Relaxed structures from a DFT study of a free-standing (101) film of 5 cation layers cut from non-polar orthorhombic (Pbcn) ZrO2; indexed on a 5.0 × 5.6 × 5.2 Å cell, bare

They can include metastable forms, forms that only their symmetry keeps from distorting, and reference structures, such as a clean host or a free molecule. Many lattices were held, and may come from another functional. Learned potentials proposed many of the starting structures, and made any amorphous part.

A film (20 O and 10 Zr atoms), relaxed in r2SCAN+rVV10:
30
Lattice="5.615 0 0 0 7.2216 0 0 0 22" pbc="T T F"
O 0.825 7.006 7.006
O 0.188 3.552 7.405
O 3.361 6.096 7.389
Zr 1.112 1.678 7.627
O 2.71 3.226 7.689
Zr 1.54 5.211 7.707
O 5.002 1.457 8.722
Zr 4.27 3.446 8.975
O 2.261 0.931 9.074
Zr 3.999 6.885 9.072
O 5.413 5.335 9.293
O 2.549 5.226 9.531
O 0.686 3.109 10.539
O 3.541 2.929 10.819
Zr 1.832 1.472 11
Zr 1.137 5.083 10.999
O 3.541 0.022 11.18
O 0.685 7.059 11.456
O 2.55 4.947 12.467
O 5.415 4.834 12.705
O 2.261 2.018 12.925
Zr 3.998 3.285 12.924
Zr 4.27 6.724 13.023
O 5.004 1.492 13.275
Zr 1.54 4.96 14.29
O 2.711 6.946 14.309
Zr 1.113 1.272 14.371
O 3.362 4.077 14.607
O 0.188 6.619 14.592
O 0.827 3.165 14.994

A film (20 O and 10 Zr atoms), relaxed in r2SCAN+rVV10:
30
Lattice="5.615 0 0 0 7.2216 0 0 0 21.6" pbc="T T F"
O 2.474 6.687 7.017
O 5.436 6.666 7.16
O 0.61 3.157 7.332
Zr 1.104 1.06 7.645
Zr 1.171 5.152 7.681
O 2.83 1.661 8.683
Zr 3.798 6.746 8.739
O 2.807 4.69 8.903
O 5.286 1.196 9.031
O 5.328 5.113 9.224
Zr 4.543 3.113 9.298
O 1.592 6.833 9.292
O 0.816 3.15 10.406
Zr 1.931 1.447 10.735
Zr 1.243 5.324 10.792
O 3.522 6.946 10.844
O 3.688 2.708 10.959
O 0.837 7.134 11.809
O 2.525 4.779 12.268
O 5.317 4.754 12.322
O 2.174 1.934 12.704
Zr 4.02 6.438 12.836
O 4.593 1.139 13.129
Zr 4.008 3.102 13.073
Zr 0.882 0.894 13.82
Zr 1.268 4.74 13.976
O 2.432 6.688 14.097
O 0.239 2.973 14.286
O 5.522 6.3 14.383
O 2.987 3.855 14.583

A film (20 O and 10 Zr atoms), relaxed in r2SCAN+rVV10:
30
Lattice="5.615 0 0 0 7.2216 0 0 0 21.6" pbc="T T F"
O 2.476 6.693 6.993
O 5.51 6.539 7.099
O 0.422 3.013 7.233
Zr 1.003 1.023 7.437
O 3.072 3.896 7.637
Zr 1.32 4.895 7.574
Zr 3.84 6.687 8.573
O 5.152 1.095 8.822
O 2.494 1.311 8.798
Zr 4.343 3.044 8.995
O 5.081 5.046 9.158
O 2.086 5.618 9.297
O 0.666 3.066 10.268
Zr 1.864 1.473 10.799
O 3.507 2.971 10.791
Zr 0.851 5.085 10.8
O 3.508 7.202 10.808
O 0.666 7.105 11.333
O 2.088 4.558 12.304
O 5.079 5.126 12.44
Zr 4.344 7.128 12.605
O 2.49 1.642 12.798
O 5.149 1.855 12.78
Zr 3.84 3.485 13.026
Zr 1.322 5.279 14.027
O 3.072 6.281 13.965
Zr 1.004 1.928 14.162
O 0.422 7.16 14.367
O 5.512 3.634 14.499
O 2.478 3.479 14.607
